Relaxed structures from a DFT study of these cases:
- a single Ru adatom on bare Si(100), with buckled dimers (p(2×2))
- a 2-atom Ru cluster on bare Si(100), with buckled dimers (p(2×2))
- a 3-atom Ru cluster on bare Si(100), with buckled dimers (p(2×2))

They can include metastable forms and reference structures, such as a clean host or a free molecule. Learned potentials proposed many of the starting structures, and made any amorphous part.

A slab (H16Ru3Si56), relaxed in rev-vdW-DF2 with the first 32 atoms held:
75
Lattice="10.8715 0 0 0 10.8715 0 0 0 27.7" pbc="T T F"
H 0.814 0.798 2.007
H 6.227 0.815 2
H 1.92 1.904 2.007
H 7.338 1.927 2
H 3.515 3.532 2.007
H 8.969 3.509 2
H 4.622 4.638 2.007
H 10.08 4.621 2
H 6.25 6.233 2.007
H 0.791 6.251 2
H 7.356 7.34 2.007
H 1.903 7.362 2
H 3.533 8.945 2
H 8.951 8.968 2.007
H 4.644 10.056 2
H 10.057 10.074 2.007
Si 0 0 2.928
Si 5.436 0 2.928
Si 2.718 2.718 2.928
Si 8.154 2.718 2.928
Si 0 5.436 2.928
Si 5.436 5.436 2.928
Si 2.718 8.154 2.928
Si 8.154 8.154 2.928
Si 4.077 1.359 4.287
Si 9.513 1.359 4.287
Si 1.359 4.077 4.287
Si 6.795 4.077 4.287
Si 4.077 6.795 4.287
Si 9.513 6.795 4.287
Si 1.359 9.513 4.287
Si 6.795 9.513 4.287
Si 0.008 2.728 5.643
Si 5.434 2.724 5.593
Si 8.149 5.437 5.611
Si 2.683 5.481 5.633
Si 8.148 -0.001 5.657
Si 0.012 8.146 5.684
Si 5.404 8.189 5.707
Si 2.752 10.82 5.712
Si 4.046 4.081 6.883
Si 6.708 1.333 6.974
Si 1.371 1.369 7.002
Si 9.522 4.118 6.978
Si 6.803 6.776 6.967
Si 9.493 9.507 7.038
Si 1.387 6.809 7.107
Si 4.118 9.524 7.254
Si 8.226 2.639 8.248
Si 2.843 2.662 8.32
Si 5.514 5.31 8.279
Si 10.84 5.443 8.414
Si 8.173 8.068 8.38
Si 0.056 10.859 8.385
Si 5.305 0.32 8.557
Si 2.761 8.057 8.627
Si 6.181 3.298 9.41
Si 9.044 0.882 9.582
Si 1.046 3.769 9.613
Si 3.986 6.259 9.826
Si 9.522 6.793 9.793
Si 6.499 8.816 9.915
Si 1.307 9.516 9.908
Ru 4.3 1.944 10.116
Si 3.166 4.065 10.467
Ru 6.647 0.23 10.559
Si 2.195 0.778 10.587
Si 7.928 5.192 10.639
Ru 8.154 2.858 10.684
Si 8.569 9.699 10.822
Si 10.849 2.093 10.858
Si 6.061 6.744 10.869
Si 10.512 8.415 11.329
Si 4.556 10.861 11.601
Si 6.152 2.271 11.735
